Relaxed structures from a DFT study of the aqueous cleavage of the Si-O bond of Si(OH)2F-OSiH3 (a cluster model of SiO2) by H3PO4; 3 further explicit waters

They can include metastable forms and fragments. Learned potentials proposed many of the starting structures.

The reactants' complex (1 F, 14 H, 10 O, 1 P and 2 Si atoms, singlet), relaxed in B3LYP-D4 in a continuum of water:
28
pbc="F F F"
O 1.005 1.219 2.028
Si 1.067 2.084 0.665
O 1.599 1.237 -0.618
F 2.097 3.284 0.961
O -0.323 2.792 0.264
Si -1.965 2.917 0.38
O -0.711 -2.958 -0.006
P -0.885 -1.735 0.948
O -1.571 -0.571 0.154
O -1.949 -2.173 2.025
O 0.369 -1.333 1.649
O 0.869 -2.422 -1.935
O -0.418 0.066 -2.08
O 2.546 -1.191 -0.082
H 0.734 0.262 1.96
H 2.081 0.378 -0.448
H -2.437 2.242 1.61
H -2.584 2.299 -0.814
H -2.305 4.357 0.431
H -0.071 -2.801 -0.808
H -1.173 -0.33 -0.752
H -2.821 -2.439 1.68
H 3.439 -1.356 0.258
H 1.638 -2.088 -1.421
H -0.901 0.609 -2.722
H 0.315 0.626 -1.73
H 1.923 -1.375 0.658
H 0.433 -1.602 -2.253

The products' complex (1 F, 14 H, 10 O, 1 P and 2 Si atoms, singlet), relaxed in B3LYP-D4 in a continuum of water:
28
pbc="F F F"
O -2.273 0.927 -0.542
Si -2.039 -0.644 -0.823
O -1.347 -1.023 -2.227
F -3.493 -1.302 -0.838
O -0.01 2.176 0.335
Si 0.712 3.559 -0.254
O 1.023 -0.267 0.455
P 0.149 -1.238 1.186
O -0.164 -0.855 2.658
O 0.708 -2.68 1.298
O -1.246 -1.357 0.438
O 1.398 -3.68 -0.942
O 1.323 -1.195 -2.126
O -0.955 1.564 2.892
H -1.508 1.485 -0.253
H -0.354 -1.074 -2.296
H 1.892 3.913 0.571
H 1.136 3.361 -1.661
H -0.315 4.619 -0.168
H 0.51 1.322 0.358
H -0.474 0.121 2.799
H 1.425 -2.879 -1.52
H 0.979 -3.124 0.402
H 0.702 -4.244 -1.315
H 1.911 -0.78 -2.775
H 1.453 -0.718 -1.274
H -0.658 1.959 2.04
H -0.485 2.057 3.584

An intermediate (1 F, 14 H, 10 O, 1 P and 2 Si atoms, singlet), relaxed in B3LYP-D4 in a continuum of water:
28
pbc="F F F"
O 0.914 0.644 -1.871
Si -0.008 -0.594 -1.223
O -1.538 -0.956 -1.801
F 0.702 -1.718 -2.326
O 0.58 -1.479 0.079
Si 1.53 -2.846 0.128
O -2.733 0.607 1.434
P -1.188 0.825 1.321
O -0.474 -0.303 2.177
O -0.883 2.184 1.873
O -0.737 0.616 -0.131
O 1.879 2.924 -0.85
O -3.595 -1.296 -0.059
O 1.332 3.259 1.562
H 1.493 0.36 -2.594
H -1.538 -1.619 -2.508
H 0.846 -3.997 -0.502
H 1.736 -3.126 1.569
H 2.839 -2.605 -0.519
H -3.107 -0.182 0.896
H 0.018 -0.917 1.563
H 0.397 2.787 1.72
H 1.509 2.067 -1.199
H 2.834 2.886 -1.014
H -3.518 -2.173 0.349
H -2.88 -1.259 -0.745
H 1.991 2.813 2.123
H 1.6 3.099 0.549

An intermediate (1 F, 14 H, 10 O, 1 P and 2 Si atoms, singlet), relaxed in B3LYP-D4 in a continuum of water:
28
pbc="F F F"
O -1.547 -0.181 -1.329
Si -1.769 0.353 0.243
O -2.6 1.744 0.576
F -3.098 -0.646 0.499
O -0.288 1.487 -0.066
Si -0.254 2.974 -0.866
O 1.451 0.446 1.327
P 0.583 -0.615 1.995
O 0.448 -0.294 3.553
O 1.017 -2.036 1.887
O -0.886 -0.43 1.426
O 0.659 -3.32 -0.431
O 2.693 -0.013 -1.042
O 0.723 -1.326 -1.992
H -2.221 -0.812 -1.628
H -3.544 1.62 0.753
H -1.216 2.898 -1.982
H -0.602 4.064 0.07
H 1.131 3.138 -1.354
H 0.558 1.168 0.482
H 0.241 0.634 3.76
H -0.211 -3.75 -0.418
H 0.678 -2.175 -1.389
H 0.763 -2.892 0.464
H 3.488 -0.567 -0.99
H 2.389 0.115 -0.11
H 1.531 -0.779 -1.65
H -0.117 -0.806 -1.787
